Relaxed structures from a DFT study of these cases:
- a single Ta adatom on bare cubic TaN(100), distorted
- a 2-atom Ta cluster on bare cubic TaN(100), distorted
- a 3-atom Ta cluster on bare cubic TaN(100), distorted
- a 4-atom Ta cluster on bare cubic TaN(100), distorted
- a 5-atom Ta cluster on bare cubic TaN(100), distorted
- a 6-atom Ta cluster on bare cubic TaN(100), distorted

They can include metastable forms and reference structures, such as a clean host or a free molecule. Learned potentials proposed many of the starting structures, and made any amorphous part.

A slab (N48Ta54), relaxed in PBEsol with the first 32 atoms held:
102
Lattice="12.4087 0 0 0 12.4087 0 0 0 23.4" pbc="T T F"
N 0 0 2
N 3.102 0 2
N 6.204 0 2
N 9.307 0 2
Ta 1.551 1.551 2
Ta 4.653 1.551 2
Ta 7.755 1.551 2
Ta 10.858 1.551 2
N 0 3.102 2
N 3.102 3.102 2
N 6.204 3.102 2
N 9.307 3.102 2
Ta 1.551 4.653 2
Ta 4.653 4.653 2
Ta 7.755 4.653 2
Ta 10.858 4.653 2
N 0 6.204 2
N 3.102 6.204 2
N 6.204 6.204 2
N 9.307 6.204 2
Ta 1.551 7.755 2
Ta 4.653 7.755 2
Ta 7.755 7.755 2
Ta 10.858 7.755 2
N 0 9.306 2
N 3.102 9.306 2
N 6.204 9.306 2
N 9.307 9.306 2
Ta 1.551 10.858 2
Ta 4.653 10.858 2
Ta 7.755 10.858 2
Ta 10.858 10.858 2
N 1.569 1.703 4.047
N 4.65 1.383 4.123
N 7.764 1.708 4.106
Ta 3.267 3.119 4.14
Ta 9.479 3.079 4.139
N 7.781 4.489 4.107
N 4.665 4.821 4.116
N 10.849 4.816 4.088
Ta 0.182 6.191 4.134
Ta 9.163 6.232 4.131
N 4.673 7.581 4.121
N 10.876 7.591 4.102
N 1.54 7.906 4.135
N 7.737 7.924 4.128
Ta 12.267 9.318 4.14
N 1.563 10.68 4.085
N 7.752 10.674 4.114
N 4.644 11 4.136
N 10.829 10.999 4.132
Ta 0.093 12.407 4.103
Ta 2.962 12.379 4.082
N 10.863 1.406 4.181
Ta 6.059 3.104 4.178
N 1.597 4.515 4.209
Ta 2.97 6.202 4.167
Ta 6.334 6.203 4.209
Ta 3.252 9.284 4.183
Ta 6.056 9.295 4.206
Ta 9.435 9.291 4.207
Ta 6.31 12.383 4.192
Ta 9.185 12.407 4.171
Ta 12.334 3.103 4.255
Ta 1.576 1.469 6.182
Ta 7.783 1.509 6.183
Ta 7.69 4.703 6.192
Ta 10.806 4.692 6.241
Ta 4.726 7.735 6.246
Ta 7.714 7.759 6.218
Ta 10.736 7.78 6.236
N 12.39 9.285 6.242
Ta 7.748 10.877 6.204
N 3.207 12.39 6.238
Ta 4.829 1.569 6.31
N 3.11 3.131 6.26
Ta 4.723 4.736 6.26
Ta 1.632 7.616 6.318
Ta 4.809 10.834 6.323
Ta 10.673 10.84 6.302
Ta 1.555 10.88 6.257
N 12.311 12.379 6.28
N 9.343 0.069 6.438
N 9.274 3.095 6.398
N 3.084 6.119 6.408
N 0.011 6.206 6.371
N 3.146 9.305 6.403
Ta 11.082 1.823 6.514
N 6.294 3.128 6.481
Ta 1.227 4.352 6.529
N 9.264 6.221 6.503
N 9.209 9.286 6.535
N 6.263 0.008 6.559
N 6.222 6.223 6.646
N 6.248 9.287 6.6
N 11.839 3.618 7.586
Ta 0.101 9.389 8.237
Ta 2.923 0.138 8.278
Ta 3.166 2.877 8.258
Ta 0.259 12.091 8.321
Ta 2.666 9.747 8.384
Ta 0.634 2.387 8.599

A slab (N48Ta54, net moment 0.2 μB), relaxed in r2SCAN+rVV10 with the first 32 atoms held:
102
Lattice="12.4087 0 0 0 12.4087 0 0 0 23.4" pbc="T T F"
N 0 0 2
N 3.102 0 2
N 6.204 0 2
N 9.307 0 2
Ta 1.551 1.551 2
Ta 4.653 1.551 2
Ta 7.755 1.551 2
Ta 10.858 1.551 2
N 0 3.102 2
N 3.102 3.102 2
N 6.204 3.102 2
N 9.307 3.102 2
Ta 1.551 4.653 2
Ta 4.653 4.653 2
Ta 7.755 4.653 2
Ta 10.858 4.653 2
N 0 6.204 2
N 3.102 6.204 2
N 6.204 6.204 2
N 9.307 6.204 2
Ta 1.551 7.755 2
Ta 4.653 7.755 2
Ta 7.755 7.755 2
Ta 10.858 7.755 2
N 0 9.306 2
N 3.102 9.306 2
N 6.204 9.306 2
N 9.307 9.306 2
Ta 1.551 10.858 2
Ta 4.653 10.858 2
Ta 7.755 10.858 2
Ta 10.858 10.858 2
Ta 0.178 0.023 4.121
Ta 2.929 0.025 4.131
N 10.866 1.381 4.129
N 7.779 1.758 4.109
Ta 3.237 3.109 4.15
N 7.78 4.456 4.136
N 4.65 4.824 4.14
N 10.854 4.832 4.117
Ta 0.177 6.181 4.117
Ta 2.932 6.179 4.132
N 4.668 7.577 4.142
N 10.848 7.584 4.141
N 1.555 7.911 4.084
N 7.748 7.916 4.123
Ta 3.293 9.307 4.083
Ta 12.228 9.308 4.086
N 1.556 10.701 4.081
N 7.749 10.709 4.138
N 4.666 11.04 4.143
N 10.848 11.035 4.143
Ta 6.348 0.031 4.18
Ta 9.156 0.022 4.174
N 4.64 1.391 4.15
N 1.556 1.727 4.213
Ta 12.286 3.108 4.173
N 1.557 4.488 4.249
Ta 6.356 6.181 4.181
Ta 9.149 6.19 4.173
Ta 6.059 9.31 4.242
Ta 9.446 9.31 4.244
Ta 6.072 3.106 4.255
Ta 9.477 3.105 4.266
Ta 7.728 1.572 6.223
Ta 7.726 4.617 6.238
Ta 7.751 7.788 6.225
N 0.002 9.305 6.205
N 3.099 9.305 6.199
Ta 7.753 10.817 6.234
Ta 10.808 1.643 6.285
Ta 4.766 1.654 6.296
Ta 4.767 4.546 6.293
Ta 10.816 4.556 6.285
N 3.162 6.2 6.27
N 12.345 6.226 6.256
Ta 1.55 7.742 6.325
Ta 4.803 7.822 6.338
Ta 10.701 7.829 6.336
Ta 4.803 10.787 6.341
Ta 10.702 10.778 6.339
Ta 1.551 10.863 6.323
N 3.165 12.406 6.268
N 12.343 12.382 6.262
N 3.117 3.099 6.428
N 9.288 0.006 6.488
Ta 1.532 1.6 6.501
N 12.399 3.09 6.498
Ta 1.522 4.581 6.504
N 6.221 6.205 6.522
N 9.288 6.191 6.482
N 6.221 12.401 6.521
N 9.265 3.102 6.659
N 6.3 9.304 6.678
N 9.198 9.303 6.682
N 6.275 3.098 6.77
Ta 0.206 6.412 8.288
Ta 2.872 6.43 8.293
Ta 0.228 9.299 8.269
Ta 2.899 9.306 8.261
Ta 0.216 12.184 8.292
Ta 2.877 12.183 8.292

A slab (N48Ta54), relaxed in RPBE with the first 32 atoms held:
102
Lattice="12.4087 0 0 0 12.4087 0 0 0 23.4" pbc="T T F"
N 0 0 2
N 3.102 0 2
N 6.204 0 2
N 9.307 0 2
Ta 1.551 1.551 2
Ta 4.653 1.551 2
Ta 7.755 1.551 2
Ta 10.858 1.551 2
N 0 3.102 2
N 3.102 3.102 2
N 6.204 3.102 2
N 9.307 3.102 2
Ta 1.551 4.653 2
Ta 4.653 4.653 2
Ta 7.755 4.653 2
Ta 10.858 4.653 2
N 0 6.204 2
N 3.102 6.204 2
N 6.204 6.204 2
N 9.307 6.204 2
Ta 1.551 7.755 2
Ta 4.653 7.755 2
Ta 7.755 7.755 2
Ta 10.858 7.755 2
N 0 9.306 2
N 3.102 9.306 2
N 6.204 9.306 2
N 9.307 9.306 2
Ta 1.551 10.858 2
Ta 4.653 10.858 2
Ta 7.755 10.858 2
Ta 10.858 10.858 2
N 1.553 7.904 4.128
Ta 3.267 9.306 4.132
Ta 12.248 9.306 4.134
N 1.553 10.709 4.128
Ta 0.147 0.017 4.155
Ta 2.958 0.018 4.165
Ta 6.333 0.025 4.218
Ta 9.177 0.02 4.214
N 4.647 1.402 4.188
N 10.861 1.399 4.178
N 7.769 1.728 4.167
Ta 3.215 3.102 4.205
Ta 12.302 3.102 4.227
N 7.769 4.476 4.167
N 4.647 4.802 4.188
N 10.861 4.805 4.177
Ta 0.147 6.187 4.155
Ta 2.958 6.186 4.165
Ta 6.333 6.179 4.218
Ta 9.177 6.184 4.214
N 4.662 7.592 4.193
N 10.851 7.596 4.194
N 7.752 7.897 4.159
N 7.751 10.716 4.159
N 4.662 11.021 4.193
N 10.851 11.017 4.195
N 1.554 1.698 4.272
Ta 6.089 3.102 4.287
Ta 9.441 3.102 4.311
N 1.554 4.505 4.272
Ta 6.074 9.306 4.275
Ta 9.433 9.306 4.277
Ta 7.737 1.603 6.328
Ta 7.737 4.6 6.328
N 12.351 6.215 6.344
Ta 7.755 7.788 6.304
N 3.109 9.307 6.29
N 12.404 9.306 6.295
Ta 7.756 10.825 6.304
N 12.351 12.398 6.346
N 3.157 0.004 6.352
Ta 4.759 1.649 6.386
Ta 10.789 1.639 6.386
Ta 4.759 4.555 6.386
Ta 10.789 4.564 6.386
N 3.157 6.199 6.354
Ta 1.55 7.742 6.393
Ta 4.8 7.811 6.428
Ta 10.709 7.82 6.43
Ta 4.801 10.802 6.427
Ta 10.709 10.793 6.43
Ta 1.55 10.871 6.393
N 6.232 0.006 6.611
N 9.277 0.013 6.591
Ta 1.538 1.628 6.578
N 3.128 3.102 6.568
N 12.381 3.102 6.615
Ta 1.538 4.576 6.578
N 6.232 6.198 6.612
N 9.277 6.191 6.59
N 9.272 3.102 6.848
N 6.294 9.306 6.778
N 9.208 9.306 6.79
N 6.251 3.102 6.935
Ta 0.192 6.42 8.407
Ta 2.881 6.435 8.414
Ta 0.207 9.303 8.381
Ta 2.918 9.309 8.375
Ta 0.198 12.188 8.409
Ta 2.886 12.183 8.412

A slab (N48Ta54, net moment 0.3 μB), relaxed in r2SCAN+rVV10 with the first 32 atoms held:
102
Lattice="12.4087 0 0 0 12.4087 0 0 0 23.4" pbc="T T F"
N 0 0 2
N 3.102 0 2
N 6.204 0 2
N 9.307 0 2
Ta 1.551 1.551 2
Ta 4.653 1.551 2
Ta 7.755 1.551 2
Ta 10.858 1.551 2
N 0 3.102 2
N 3.102 3.102 2
N 6.204 3.102 2
N 9.307 3.102 2
Ta 1.551 4.653 2
Ta 4.653 4.653 2
Ta 7.755 4.653 2
Ta 10.858 4.653 2
N 0 6.204 2
N 3.102 6.204 2
N 6.204 6.204 2
N 9.307 6.204 2
Ta 1.551 7.755 2
Ta 4.653 7.755 2
Ta 7.755 7.755 2
Ta 10.858 7.755 2
N 0 9.306 2
N 3.102 9.306 2
N 6.204 9.306 2
N 9.307 9.306 2
Ta 1.551 10.858 2
Ta 4.653 10.858 2
Ta 7.755 10.858 2
Ta 10.858 10.858 2
N 4.652 1.381 4.11
N 10.838 1.355 4.103
N 1.577 1.73 4.133
N 7.769 1.747 4.133
Ta 3.282 3.119 4.135
N 1.584 4.473 4.148
N 7.779 4.473 4.127
N 4.655 4.83 4.122
N 10.842 4.829 4.131
Ta 2.958 6.218 4.129
N 10.867 7.576 4.107
N 1.528 7.925 4.101
N 7.726 7.937 4.088
Ta 3.277 9.31 4.126
Ta 5.985 9.316 4.112
N 1.542 10.685 4.116
N 7.739 10.677 4.093
N 4.644 11.024 4.128
Ta 2.947 12.391 4.116
Ta 0.121 0.003 4.236
Ta 6.36 0.002 4.159
Ta 9.125 0.007 4.187
Ta 9.475 3.101 4.176
Ta 12.282 3.105 4.199
Ta 0.145 6.176 4.235
Ta 6.357 6.189 4.163
Ta 9.133 6.194 4.158
N 4.654 7.595 4.188
Ta 9.433 9.311 4.201
Ta 12.267 9.317 4.24
N 10.83 11.04 4.154
Ta 6.089 3.122 4.277
Ta 1.46 1.527 6.211
Ta 4.736 1.569 6.218
Ta 7.736 1.6 6.215
Ta 10.899 1.562 6.211
Ta 10.866 4.623 6.221
Ta 7.956 7.685 6.233
Ta 10.88 7.797 6.216
N 3.11 0.046 6.33
Ta 4.697 4.483 6.317
Ta 7.703 4.566 6.318
Ta 1.419 4.699 6.325
N 3.125 6.16 6.254
N 6.213 6.224 6.288
Ta 1.369 7.618 6.263
N 3.052 9.353 6.29
N 6.218 9.354 6.298
Ta 10.892 10.848 6.25
Ta 1.447 11.03 6.3
Ta 7.826 10.984 6.287
N 6.195 0 6.407
N 3.083 3.071 6.392
N 9.345 6.126 6.439
N 9.329 0.05 6.52
N 9.324 3.086 6.531
Ta 4.635 7.805 6.491
N 9.323 9.347 6.54
N 0.004 3.103 6.633
N 12.253 6.179 6.6
N 0.039 9.325 6.584
N 12.327 0.035 6.685
N 6.234 3.038 6.71
Ta 4.632 10.904 6.749
Ta 3.24 6.384 8.318
Ta 6.066 6.425 8.333
Ta 2.625 9.17 8.305
Ta 6.619 9.182 8.326
Ta 4.602 10.56 9.29
Ta 4.614 8.078 9.878

A slab (N48Ta54, net moment 0.8 μB), relaxed in RPBE with the first 32 atoms held:
102
Lattice="12.4087 0 0 0 12.4087 0 0 0 23.4" pbc="T T F"
N 0 0 2
N 3.102 0 2
N 6.204 0 2
N 9.307 0 2
Ta 1.551 1.551 2
Ta 4.653 1.551 2
Ta 7.755 1.551 2
Ta 10.858 1.551 2
N 0 3.102 2
N 3.102 3.102 2
N 6.204 3.102 2
N 9.307 3.102 2
Ta 1.551 4.653 2
Ta 4.653 4.653 2
Ta 7.755 4.653 2
Ta 10.858 4.653 2
N 0 6.204 2
N 3.102 6.204 2
N 6.204 6.204 2
N 9.307 6.204 2
Ta 1.551 7.755 2
Ta 4.653 7.755 2
Ta 7.755 7.755 2
Ta 10.858 7.755 2
N 0 9.306 2
N 3.102 9.306 2
N 6.204 9.306 2
N 9.307 9.306 2
Ta 1.551 10.858 2
Ta 4.653 10.858 2
Ta 7.755 10.858 2
Ta 10.858 10.858 2
N 4.655 1.39 4.131
N 1.548 7.922 4.136
N 7.751 7.924 4.134
N 1.548 10.695 4.149
N 7.758 10.691 4.145
Ta 0.122 0.005 4.245
Ta 9.169 0.006 4.227
N 10.852 1.394 4.177
N 1.573 1.713 4.152
N 7.739 1.719 4.151
Ta 9.421 3.106 4.237
Ta 12.307 3.107 4.239
N 1.586 4.503 4.166
N 7.731 4.499 4.167
N 4.653 4.821 4.183
N 10.852 4.803 4.18
Ta 0.131 6.178 4.241
Ta 2.979 6.219 4.193
Ta 6.329 6.213 4.195
Ta 9.167 6.179 4.231
N 10.857 7.597 4.162
Ta 3.269 9.324 4.161
Ta 6.033 9.326 4.16
N 4.65 11.014 4.171
N 10.851 11.025 4.178
Ta 2.966 12.391 4.181
Ta 6.34 12.39 4.191
Ta 3.244 3.116 4.254
Ta 6.072 3.12 4.286
N 4.654 7.623 4.275
Ta 9.421 9.315 4.271
Ta 12.295 9.317 4.276
Ta 1.479 1.59 6.291
Ta 4.67 1.554 6.284
Ta 7.788 1.593 6.285
Ta 10.879 1.584 6.325
Ta 10.875 4.587 6.333
Ta 1.373 7.653 6.335
Ta 7.93 7.664 6.332
Ta 10.859 7.764 6.303
Ta 10.868 10.83 6.323
N 3.103 0.022 6.436
Ta 4.665 4.491 6.416
Ta 1.458 4.579 6.387
Ta 7.809 4.587 6.391
N 3.092 6.169 6.373
N 6.21 6.184 6.377
N 3.058 9.343 6.396
N 6.243 9.341 6.402
Ta 1.478 10.985 6.378
Ta 7.821 10.972 6.379
N 6.2 0.012 6.46
N 3.071 3.056 6.624
N 9.382 6.139 6.601
N 12.323 6.149 6.647
Ta 4.651 7.823 6.564
N 9.32 9.323 6.65
N 9.344 0.037 6.653
N 12.363 0.031 6.715
N 6.236 3.052 6.691
N -0.001 9.317 6.666
N 9.327 3.08 6.781
N 12.389 3.081 6.878
Ta 4.652 10.872 6.885
Ta 3.243 6.394 8.459
Ta 6.065 6.398 8.464
Ta 2.651 9.154 8.472
Ta 6.649 9.158 8.48
Ta 4.645 10.568 9.475
Ta 4.648 8.051 10.084
